Relaxed point defects in Bi3O2Se3 (I4/mmm)

Each is one defect in a periodic cell, named by the atoms that it adds and removes. Nearby atoms may have rearranged, and its site needn't be the most stable one. Unless it was free, the lattice is the bulk crystal's, which may come from another functional.

Br in place of one Se atom (Bi48BrO32Se47, charge +1), loosely relaxed in r2SCAN+rVV10:
128
Lattice="8.0349 -8.0349 0 8.0349 8.0349 0 6.0262 2.0087 22.3652" pbc="T T T"
Se 10.043 -6.018 1.165
Se 6.027 -2.004 1.171
Se 10.041 -2.002 1.173
Se 14.057 -2.005 1.166
Se 6.025 2.012 1.172
Se 10.043 2.011 1.172
Se 14.057 2.015 1.167
Se 10.046 6.027 1.164
Bi 12.052 -4.014 2.545
Bi 12.05 4.022 2.545
Bi 8.033 -4.017 2.572
Bi 4.012 0.004 2.571
Bi 8.033 0.003 2.577
Bi 12.052 0.004 2.572
Bi 16.068 0.006 2.605
Bi 8.033 4.024 2.571
O 8.036 -6.028 3.826
O 6.019 -4.023 3.82
O 10.05 -4.022 3.82
O 4.007 -2.013 3.807
O 8.034 -2.009 3.81
O 12.062 -2.012 3.807
O 2.002 0 3.841
O 6.02 0.002 3.821
O 10.048 0.003 3.821
O 14.068 0 3.841
O 4.005 2.02 3.807
O 8.035 2.017 3.81
O 12.064 2.02 3.808
O 6.018 4.028 3.818
O 10.051 4.028 3.819
O 8.035 6.033 3.827
Bi 10.077 -5.987 5.017
Bi 14.027 -2.036 5.014
Bi 14.025 2.048 5.018
Bi 10.076 5.999 5.015
Bi 6.032 -1.997 5.054
Bi 10.036 -1.997 5.053
Bi 6.033 2.006 5.054
Bi 10.035 2.007 5.055
Se 8.037 -4.007 6.514
Se 12.052 -4.015 6.521
Se 4.026 0.002 6.513
Se 8.033 0.003 6.51
Se 12.047 0.004 6.511
Se 8.032 4.011 6.514
Se 12.054 4.02 6.523
Br 16.069 -0.002 6.761
Bi 8.037 -4.012 9.155
Bi 12.051 -4.024 9.177
Bi 4.022 -0.001 9.152
Bi 8.036 -0.001 9.16
Bi 12.047 -0.004 9.15
Bi 8.035 4 9.156
Bi 12.052 4.011 9.175
Se 10.04 -6.03 9.729
Se 6.025 -2.008 9.721
Se 10.042 -2.008 9.718
Se 14.063 -2.017 9.73
Bi 16.071 -0.004 9.679
Se 6.027 1.997 9.722
Se 10.045 1.997 9.72
Se 14.061 2.007 9.729
Se 10.044 6.017 9.726
Se 12.052 -4.017 12.6
Se 8.036 0 12.6
Se 12.059 0 12.62
Se 16.066 0 12.618
Se 8.035 4.017 12.615
Se 12.053 4.018 12.597
Se 16.07 4.021 12.615
Se 12.047 8.034 12.623
Bi 10.036 -2.003 13.192
Bi 14.038 -2.045 13.204
Bi 6.036 2.002 13.192
Bi 10.034 2.001 13.192
Bi 14.038 2.042 13.203
Bi 18.099 2.042 13.202
Bi 10.064 5.991 13.205
Bi 14.071 6.031 13.193
Se 10.043 -2.009 15.833
Se 14.062 -2.015 15.837
Se 6.029 2.003 15.833
Se 10.045 2.003 15.833
Se 14.06 2.005 15.836
Se 18.078 2.006 15.835
Se 10.047 6.018 15.838
Se 14.063 6.026 15.833
Bi 12.054 -4.021 17.311
Bi 8.036 -0.003 17.308
Bi 12.05 -0.003 17.309
Bi 16.071 -0.004 17.322
Bi 8.036 4.01 17.309
Bi 12.055 4.014 17.312
Bi 16.071 4.018 17.308
Bi 12.058 8.032 17.308
O 14.061 -4.021 18.545
O 12.054 -2.011 18.532
O 16.071 -2.011 18.532
O 10.045 -0.003 18.545
O 14.063 -0.002 18.546
O 18.078 -0.003 18.545
O 8.037 2.006 18.532
O 12.055 2.006 18.534
O 16.07 2.006 18.533
O 20.088 2.006 18.532
O 10.045 4.013 18.545
O 14.062 4.014 18.546
O 18.079 4.015 18.545
O 12.055 6.023 18.533
O 16.071 6.023 18.532
O 14.062 8.031 18.545
Bi 10.044 -2.012 19.774
Bi 14.061 -2.014 19.775
Bi 6.027 2.005 19.777
Bi 10.044 2.005 19.775
Bi 14.062 2.006 19.776
Bi 18.081 2.006 19.775
Bi 10.046 6.021 19.775
Bi 14.063 6.023 19.775
Se 12.054 -4.021 21.191
Se 8.035 -0.003 21.189
Se 12.052 -0.006 21.195
Se 16.074 -0.007 21.197
Se 8.034 4.013 21.19
Se 12.052 4.015 21.196
Se 16.073 4.016 21.196
Se 12.053 8.032 21.19

Br in place of one Se atom (Bi48BrO32Se47, charge -1), loosely relaxed in r2SCAN+rVV10:
128
Lattice="8.0349 -8.0349 0 8.0349 8.0349 0 6.0262 2.0087 22.3652" pbc="T T T"
Se 10.043 -5.975 1.165
Se 6.068 -2.005 1.164
Se 14.015 -2.002 1.164
Se 6.024 2.014 1.158
Se 10.043 1.972 1.169
Se 14.06 2.012 1.158
Se 10.041 6.033 1.159
Se 10.043 -2.007 1.763
Bi 8.038 -4.011 2.607
Bi 12.05 -4.011 2.606
Bi 4.029 0.014 2.634
Bi 8.037 0.004 2.609
Bi 12.05 0.006 2.608
Bi 16.058 0.015 2.635
Bi 8.024 4.015 2.635
Bi 12.063 4.015 2.635
O 4.009 -2.002 3.839
O 8.045 6.033 3.839
O 8.022 -6.051 3.86
O 10.043 -4.174 3.875
O 5.992 -4.023 3.873
O 7.875 -2.004 3.868
O 12.211 -2.004 3.867
O 2.009 -0.003 3.851
O 5.994 0.016 3.873
O 14.093 0.015 3.873
O 10.042 0.165 3.878
O 4.031 1.984 3.86
O 8.023 2.044 3.86
O 12.065 2.044 3.861
O 6.06 4.011 3.873
O 10.043 4.031 3.852
Bi 10.043 -2.004 4.774
Bi 10.044 -6.044 5.113
Bi 6.005 -2.003 5.109
Bi 14.081 -2.003 5.109
Bi 6.026 2.015 5.087
Bi 10.042 2.036 5.113
Bi 14.062 2.015 5.087
Bi 10.043 6.032 5.081
Se 8.042 -4.006 6.532
Se 12.046 -4.006 6.533
Se 8.041 -0.002 6.533
Se 12.045 -0.002 6.532
Se 4.008 -0.002 6.589
Se 16.081 -0.01 6.584
Se 8.046 4.038 6.586
Se 12.039 4.037 6.586
Bi 8.041 -4.016 9.157
Bi 12.045 -4.016 9.159
Bi 4.01 -0.001 9.213
Bi 8.042 -0.001 9.158
Bi 12.045 -0.001 9.157
Bi 16.078 -0.001 9.209
Bi 8.043 4.019 9.212
Bi 12.045 4.019 9.212
Se 10.043 -6.021 9.766
Se 6.029 -2.011 9.76
Se 10.043 -2.009 9.78
Se 14.055 -2.009 9.759
Se 6.025 2.006 9.76
Se 10.045 1.998 9.766
Se 14.058 2.003 9.755
Se 10.043 6.024 9.791
Se 8.032 0.001 12.649
Se 12.051 -4.016 12.652
Se 12.051 0.001 12.652
Se 16.064 0.002 12.656
Se 8.029 4.018 12.662
Se 12.048 4.019 12.666
Se 16.066 4.019 12.651
Se 12.048 8.037 12.667
Bi 10.04 -2.016 13.17
Bi 14.054 -2.016 13.176
Bi 6.023 2.011 13.178
Bi 10.039 2.007 13.176
Bi 14.059 2.013 13.174
Bi 18.074 2.018 13.172
Bi 10.039 6.02 13.18
Bi 14.062 6.02 13.179
Se 10.043 -2.01 15.827
Se 14.061 -2.01 15.826
Se 6.03 2 15.83
Se 10.043 2 15.83
Se 14.062 2.008 15.824
Se 18.078 2.01 15.825
Se 10.044 6.024 15.83
Se 14.065 6.026 15.831
Bi 12.055 -4.019 17.273
Bi 8.038 -0.003 17.303
Bi 12.049 -0.001 17.273
Bi 16.073 -0.002 17.31
Bi 8.037 4.008 17.27
Bi 12.056 4.014 17.274
Bi 16.075 4.023 17.272
Bi 12.059 8.031 17.274
O 14.058 -4.021 18.519
O 12.055 -2.017 18.506
O 16.071 -2.045 18.477
O 10.047 -0.003 18.538
O 14.029 -0.003 18.49
O 18.112 -0.002 18.489
O 8.037 2.008 18.525
O 12.054 2.011 18.507
O 16.069 2.04 18.478
O 20.088 2.011 18.506
O 10.05 4.014 18.52
O 14.055 4.015 18.52
O 18.085 4.015 18.519
O 12.053 6.019 18.506
O 16.071 6.021 18.526
O 14.059 8.033 18.537
Bi 14.051 -2.025 19.716
Bi 14.051 2.018 19.717
Bi 18.095 2.018 19.715
Bi 10.058 6.01 19.716
Bi 10.047 -2.012 19.77
Bi 6.027 2.005 19.771
Bi 10.046 2.005 19.771
Bi 14.063 6.023 19.771
Br 16.073 -0.007 20.983
Se 12.052 -4.018 21.178
Se 8.035 -0.003 21.181
Se 12.059 -0.004 21.184
Se 8.037 4.022 21.185
Se 12.051 4.017 21.178
Se 16.072 4.01 21.187
Se 12.046 8.031 21.185

Br in place of one Se atom (Bi48BrO32Se47, atomic moments summing to 0.7 μB), relaxed in r2SCAN+rVV10:
128
Lattice="8.0349 -8.0349 0 8.0349 8.0349 0 6.0262 2.0087 22.3652" pbc="T T T"
Se 10.043 -5.996 1.177
Se 6.046 -2 1.177
Se 14.042 -1.999 1.178
Se 6.027 2.017 1.165
Se 10.045 1.997 1.177
Se 14.062 2.017 1.165
Se 10.045 6.034 1.167
Se 10.048 -1.998 1.475
Bi 8.05 -3.996 2.621
Bi 12.044 -3.996 2.621
Bi 4.026 0.014 2.613
Bi 8.05 -0.002 2.621
Bi 12.043 -0.001 2.621
Bi 16.067 0.014 2.614
Bi 8.032 4.022 2.614
Bi 12.061 4.022 2.614
O 8.036 -6.029 3.845
O 4.017 -2.001 3.832
O 2.011 0.004 3.845
O 4.022 2.006 3.845
O 8.035 2.028 3.846
O 12.057 2.029 3.846
O 10.046 4.028 3.845
O 8.04 6.034 3.832
O 6.016 -4.011 3.859
O 10.046 -4.043 3.89
O 8.003 -2 3.879
O 12.09 -2 3.879
O 6.016 0.008 3.859
O 10.046 0.041 3.891
O 14.077 0.009 3.86
O 6.041 4.024 3.86
Bi 10.045 -6.028 5.089
Bi 6.021 -2 5.089
Bi 10.046 -2 5.082
Bi 14.071 -2 5.09
Bi 6.028 2.017 5.075
Bi 10.045 2.028 5.09
Bi 14.063 2.017 5.075
Bi 10.046 6.035 5.07
Se 8.041 -4.007 6.547
Se 12.049 -4.006 6.548
Se 8.041 0.004 6.548
Se 12.05 0.005 6.547
Se 4.015 0.007 6.551
Se 16.078 0.004 6.55
Se 8.04 4.028 6.551
Se 12.048 4.029 6.552
Bi 8.035 -4.017 9.184
Bi 12.056 -4.018 9.185
Bi 4.019 0.006 9.187
Bi 8.035 0.007 9.185
Bi 12.056 0.007 9.184
Bi 16.071 0.006 9.186
Bi 8.036 4.018 9.187
Bi 12.054 4.019 9.188
Se 10.044 -6.026 9.754
Se 6.027 -2.008 9.757
Se 10.044 -2.008 9.759
Se 14.061 -2.008 9.753
Se 6.027 2.009 9.758
Se 10.044 2.008 9.761
Se 14.062 2.009 9.752
Se 10.043 6.027 9.765
Se 12.049 -4.014 12.646
Se 8.032 0.002 12.645
Se 12.049 0.002 12.645
Se 16.068 0.002 12.64
Se 8.032 4.02 12.646
Se 12.049 4.021 12.648
Se 16.067 4.022 12.644
Se 12.05 8.037 12.646
Bi 10.04 -2.011 13.189
Bi 14.057 -2.011 13.184
Bi 6.022 2.009 13.187
Bi 10.041 2.008 13.188
Bi 14.058 2.009 13.182
Bi 18.076 2.01 13.183
Bi 10.041 6.023 13.186
Bi 14.058 6.023 13.189
Se 10.039 -2.012 15.836
Se 14.059 -2.014 15.83
Se 6.027 1.998 15.835
Se 10.041 1.999 15.836
Se 14.06 2.003 15.829
Se 18.076 2.004 15.829
Se 10.041 6.02 15.831
Se 14.062 6.021 15.836
Bi 12.052 -4.025 17.259
Bi 8.034 -0.007 17.305
Bi 12.049 -0.008 17.277
Bi 16.069 -0.007 17.315
Bi 8.034 4.006 17.275
Bi 12.052 4.01 17.259
Bi 16.069 4.014 17.276
Bi 12.053 8.027 17.277
O 14.05 -4.025 18.522
O 12.052 -2.023 18.51
O 16.068 -2.04 18.497
O 10.046 -0.007 18.542
O 14.035 -0.007 18.511
O 18.1 -0.007 18.511
O 8.033 2.007 18.53
O 12.053 2.011 18.511
O 16.068 2.026 18.499
O 20.084 2.01 18.51
O 10.05 4.01 18.522
O 14.051 4.01 18.523
O 18.085 4.01 18.523
O 12.049 6.012 18.51
O 16.068 6.016 18.53
O 14.054 8.028 18.542
Bi 14.031 -2.045 19.715
Bi 14.03 2.029 19.715
Bi 18.105 2.03 19.714
Bi 10.069 5.989 19.714
Bi 10.039 -2.014 19.773
Bi 6.025 1.998 19.773
Bi 10.04 1.998 19.773
Bi 14.06 6.021 19.773
Br 16.069 -0.012 21.059
Se 12.051 -4.024 21.186
Se 8.034 -0.006 21.19
Se 12.062 -0.007 21.198
Se 8.034 4.021 21.197
Se 12.052 4.011 21.185
Se 16.07 4 21.197
Se 12.04 8.028 21.198
